Relaxed structures from a DFT study of the gas-phase reaction Mo(CO)5 + C6H5OH → MoH(OC6H5)(CO)5; second reactant: a molecular model of a phenolic hydroxyl, surface modeled: an oxidised carbon mask, or a resist

They can include metastable forms and fragments. Learned potentials proposed many of the starting structures.

The reactants' complex (11 C, 6 H, 1 Mo and 6 O atoms, singlet), relaxed in ωB97X-D3(BJ):
24
pbc="F F F"
Mo -0.501 0.152 -1.383
C -1.371 -0.428 -3.039
O -1.881 -0.767 -4.014
C -1.053 -1.604 -0.476
O -1.387 -2.591 -0.007
C 0.019 1.903 -2.315
O 0.285 2.867 -2.869
C 1.206 -0.756 -2.102
O 2.092 -1.286 -2.59
C -2.295 0.966 -0.831
O -3.321 1.395 -0.564
O 2.728 -0.998 0.647
H 2.908 -1.842 1.079
C 1.577 -0.463 1.137
C 1.176 0.776 0.574
H 1.872 1.301 -0.083
C 0 1.385 1.036
H -0.256 2.388 0.687
C -0.772 0.771 2.048
H -1.685 1.254 2.402
C -0.354 -0.433 2.588
H -0.943 -0.913 3.375
C 0.821 -1.06 2.135
H 1.137 -2.015 2.564
